Relaxed structures: Fm-3m RbF(100) on P63mc ZnS(10-10) [4H polytype]

3 cells of RbF(100) on 1 of ZnS(10-10), with [011] along [1-210]; the film is strained by +4.8% and −3.9% in the plane and −0.1% along its normal. The learned potential PET-MAD placed the film on the substrate, for up to three pairs of terminations. DFT then relaxed up to 6 Å on each side of the interface, with the rest of the substrate held and the rest of the film rigid, and the same atoms of each slab alone.

The interface (21 F, 21 Rb, 24 S and 24 Zn atoms), relaxed in r2SCAN+rVV10:
90
Lattice="3.7959 0 0 0 12.425 0 0 0 51.2" pbc="T T F"
S 3.791 0.62 6.566
Zn 3.795 2.664 7.246
Zn 1.893 12.233 7.627
S 1.896 9.954 7.697
S 1.896 3.836 7.792
Zn 1.893 6.008 8.371
Zn 3.795 9.543 8.841
S 3.792 7.029 8.949
S 1.897 0.694 9.944
Zn 1.897 2.979 10.076
S 3.795 3.869 11.087
S 3.795 10.081 11.12
Zn 3.795 12.41 11.095
Zn 0 6.196 11.158
S 1.898 6.989 12.2
Zn 1.898 9.319 12.2
S 0 0.776 13.296
Zn 0 3.107 13.296
S 1.898 3.886 14.392
Zn 1.898 6.209 14.392
S 1.898 10.098 14.392
Zn 1.898 12.422 14.392
S 0 6.989 15.488
Zn 0 9.319 15.488
S 1.898 0.776 16.583
Zn 1.898 3.107 16.583
S 0 3.886 17.679
Zn 0 6.209 17.679
S 0 10.098 17.679
Zn 0 12.422 17.679
S 1.898 6.989 18.775
Zn 1.898 9.319 18.775
S 0 0.776 19.871
Zn 0 3.107 19.871
Zn 1.898 12.398 20.915
S 1.898 3.864 20.952
Zn 1.898 6.188 20.954
S 1.898 10.076 21.015
S 0 6.936 22.034
Zn 0 9.224 22.102
S 1.9 0.8 23.139
Zn 1.898 3.265 23.214
Zn 0.002 12.187 23.724
Zn 0.001 6.051 24.23
S 0.001 3.752 24.352
S 0 10.05 24.375
S 1.899 6.839 25.263
Zn 1.898 9.064 25.348
F 1.897 9.478 27.269
Rb 3.795 3.032 27.7
Rb 3.795 11.498 27.782
F 1.897 0.953 27.925
Rb 0.003 6.869 27.918
F 1.9 4.972 28.178
Rb 1.897 0.976 30.647
Rb 1.888 9.234 30.649
F 3.787 11.244 30.581
F 3.79 2.978 30.71
F 3.784 7.229 30.669
Rb 1.889 5.019 30.762
F 1.891 0.946 33.465
Rb 3.789 3.017 33.465
F 1.891 5.088 33.465
Rb 3.789 7.159 33.465
F 1.891 9.23 33.465
Rb 3.789 11.3 33.465
Rb 1.891 0.946 36.257
F 3.789 3.017 36.257
Rb 1.891 5.088 36.257
F 3.789 7.159 36.257
Rb 1.891 9.23 36.257
F 3.789 11.3 36.257
F 1.891 0.946 39.048
Rb 3.789 3.017 39.048
F 1.891 5.088 39.048
Rb 3.789 7.159 39.048
F 1.891 9.23 39.048
Rb 3.789 11.3 39.048
Rb 1.901 0.954 41.836
Rb 1.901 5.096 41.836
Rb 1.901 9.238 41.836
F 3.788 3.019 41.866
F 3.788 7.161 41.866
F 3.788 11.303 41.866
F 1.89 0.944 44.58
Rb 3.789 3.017 44.634
F 1.89 5.085 44.58
Rb 3.789 7.158 44.634
F 1.89 9.227 44.58
Rb 3.789 11.3 44.634

The strained slab of Fm-3m RbF(100) alone (21 F and 21 Rb atoms), relaxed in r2SCAN+rVV10:
42
Lattice="3.7959 0 0 0 12.425 0 0 0 30.24" pbc="T T F"
Rb 3.788 3.021 6.742
Rb 3.788 7.162 6.742
Rb 3.788 11.304 6.742
F 1.891 0.95 6.796
F 1.891 5.091 6.796
F 1.891 9.233 6.796
Rb 1.891 0.95 9.545
F 3.788 3.022 9.515
Rb 1.891 5.092 9.545
F 3.788 7.163 9.515
Rb 1.891 9.233 9.545
F 3.788 11.305 9.515
F 1.891 0.949 12.33
Rb 3.789 3.02 12.33
F 1.891 5.091 12.33
Rb 3.789 7.162 12.33
F 1.891 9.233 12.33
Rb 3.789 11.303 12.33
Rb 1.891 0.949 15.122
F 3.789 3.02 15.122
Rb 1.891 5.091 15.122
F 3.789 7.162 15.122
Rb 1.891 9.233 15.122
F 3.789 11.303 15.122
F 1.891 0.949 17.913
Rb 3.789 3.02 17.913
F 1.891 5.091 17.913
Rb 3.789 7.162 17.913
F 1.891 9.233 17.913
Rb 3.789 11.303 17.913
Rb 1.901 0.957 20.701
F 3.789 3.022 20.731
Rb 1.901 5.099 20.701
F 3.789 7.164 20.731
Rb 1.901 9.241 20.701
F 3.789 11.306 20.731
F 1.891 0.947 23.445
F 1.891 5.088 23.445
F 1.891 9.23 23.445
Rb 3.789 3.02 23.499
Rb 3.789 7.161 23.499
Rb 3.789 11.303 23.499
